Relaxed structures from a DFT study of these cases:
- solid Sn(iPr-amd)2; molecular crystal, 8 formula units per primitive cell
- gaseous Sn(iPr-amd)2; 8 formula units per primitive cell

They can include metastable forms, forms that only their symmetry keeps from distorting, and reference structures, such as a clean host or a free molecule. Many lattices were held, and may come from another functional.

The crystal (SnC16H34N4), relaxed in rev-vdW-DF2 with the lattice free:
{"group": "Pbca", "cell": {"a": 12.505, "b": 14.953, "c": 20.484}, "sites": [["C", "8c", 0.001, 0.719, 0.0337], ["C", "8c", 0.0072, 0.6117, 0.2113], ["C", "8c", 0.0846, 0.0881, 0.8583], ["C", "8c", 0.0955, 0.2177, 0.9691], ["C", "8c", 0.0975, 0.06, 0.2785], ["C", "8c", 0.1119, 0.1493, 0.7029], ["C", "8c", 0.1181, 0.5677, 0.8887], ["C", "8c", 0.1447, 0.548, 0.5237], ["C", "8c", 0.1472, 0.1745, 0.8571], ["C", "8c", 0.1512, 0.0861, 0.2143], ["C", "8c", 0.1634, 0.2357, 0.0298], ["C", "8c", 0.1653, 0.5007, 0.0446], ["C", "8c", 0.1706, 0.023, 0.3869], ["C", "8c", 0.1915, 0.6856, 0.7075], ["C", "8c", 0.212, 0.1512, 0.746], ["C", "8c", 0.2452, 0.5065, 0.4937], ["H", "8c", 0.0009, 0.6015, 0.6509], ["H", "8c", 0.01, 0.1839, 0.2921], ["H", "8c", 0.0274, 0.1493, 0.4629], ["H", "8c", 0.0315, 0.5603, 0.8972], ["H", "8c", 0.0431, 0.1217, 0.7296], ["H", "8c", 0.0469, 0.5907, 0.1657], ["H", "8c", 0.0509, 0.7331, 0.0769], ["H", "8c", 0.0511, 0.7262, 0.9896], ["H", "8c", 0.0631, 0.6009, 0.2523], ["H", "8c", 0.0647, 0.1484, 0.9728], ["H", "8c", 0.0779, 0.5122, 0.7757], ["H", "8c", 0.0802, 0.5533, 0.4873], ["H", "8c", 0.0904, 0.2172, 0.6865], ["H", "8c", 0.0908, 0.0543, 0.9057], ["H", "8c", 0.0939, 0.5333, 0.0241], ["H", "8c", 0.0961, 0.0763, 0.1729], ["H", "8c", 0.1129, 0.0417, 0.8205], ["H", "8c", 0.1148, 0.229, 0.0744], ["H", "8c", 0.1159, 0.5069, 0.5648], ["H", "8c", 0.119, 0.6869, 0.7381], ["H", "8c", 0.1256, 0.1074, 0.6595], ["H", "8c", 0.1286, 0.6042, 0.8425], ["H", "8c", 0.142, 0.0666, 0.5612], ["H", "8c", 0.1506, 0.6093, 0.9281], ["H", "8c", 0.1611, 0.6159, 0.5422], ["H", "8c", 0.1738, 0.1571, 0.2158], ["H", "8c", 0.1767, 0.6423, 0.6649], ["H", "8c", 0.1918, 0.5397, 0.0874], ["H", "8c", 0.1957, 0.1959, 0.5279], ["H", "8c", 0.2051, 0.7459, 0.1894], ["H", "8c", 0.224, 0.0462, 0.2057], ["H", "8c", 0.2241, 0.0622, 0.9782], ["H", "8c", 0.2304, 0.0811, 0.7604], ["H", "8c", 0.2313, 0.1889, 0.0331], ["N", "8c", 0.1601, 0.226, 0.9102], ["N", "8c", 0.17, 0.0747, 0.3332], ["N", "8c", 0.1962, 0.2059, 0.8043], ["N", "8c", 0.2217, 0.0592, 0.4372], ["Sn", "8c", 0.2177, 0.6802, 0.3692]]}

A free molecule (16 C, 34 H, 4 N and 1 Sn atoms), relaxed in rev-vdW-DF2:
55
pbc="F F F"
H 3.876 -1.504 -0.888
H 3.983 0.044 -1.765
H 2.846 -1.209 -2.303
H -4.269 -0.482 0.723
H -3.736 -0.15 -0.938
H -4.076 1.2 0.163
H 3.719 4.037 0.201
H 3.158 2.862 1.425
H 1.976 3.735 0.421
H 1.845 3.198 -2.125
H 3.605 3.453 -2.281
H 2.869 1.911 -2.801
H 0.934 -4.206 1.028
H 0.224 -2.746 1.769
H 1.992 -2.982 1.79
H -0.171 -3.712 -1.223
H 0.067 -2.117 -1.995
H -0.948 -2.252 -0.534
H -1.144 3.884 -1.794
H 0.074 3.201 -0.683
H -1.515 3.711 -0.053
H -1.07 1.817 -3.295
H -1.325 0.197 -2.584
H 0.184 1.087 -2.245
H -2.439 -2.082 4.459
H -1.624 -0.521 4.157
H -0.865 -2.04 3.623
H -3.4 -2.723 0.865
H -3.536 -3.347 2.533
H -1.966 -3.384 1.682
H 4.049 1.708 -0.579
H 2.076 -2.755 -0.668
H -2.626 1.915 -1.335
H -3.5 -0.87 2.577
C 2.211 -0.163 -0.53
C -2.207 0.169 0.545
N 2.03 1.132 -0.304
N 1.339 -0.952 0.112
N -1.304 1.006 0.016
N -1.71 -0.644 1.468
C 3.295 -0.733 -1.416
C -3.654 0.185 0.108
C 2.97 3.26 0.417
C 2.827 2.709 -2.043
C 1.08 -3.126 1.191
C -0.043 -2.635 -1.029
C -1.002 3.245 -0.909
C -0.9 1.197 -2.4
C -1.828 -1.517 3.739
C -2.884 -2.796 1.835
C 3.029 2.144 -0.629
C 1.181 -2.377 -0.138
C -1.537 1.833 -1.157
C -2.545 -1.405 2.391
Sn 0.386 0.589 1.405
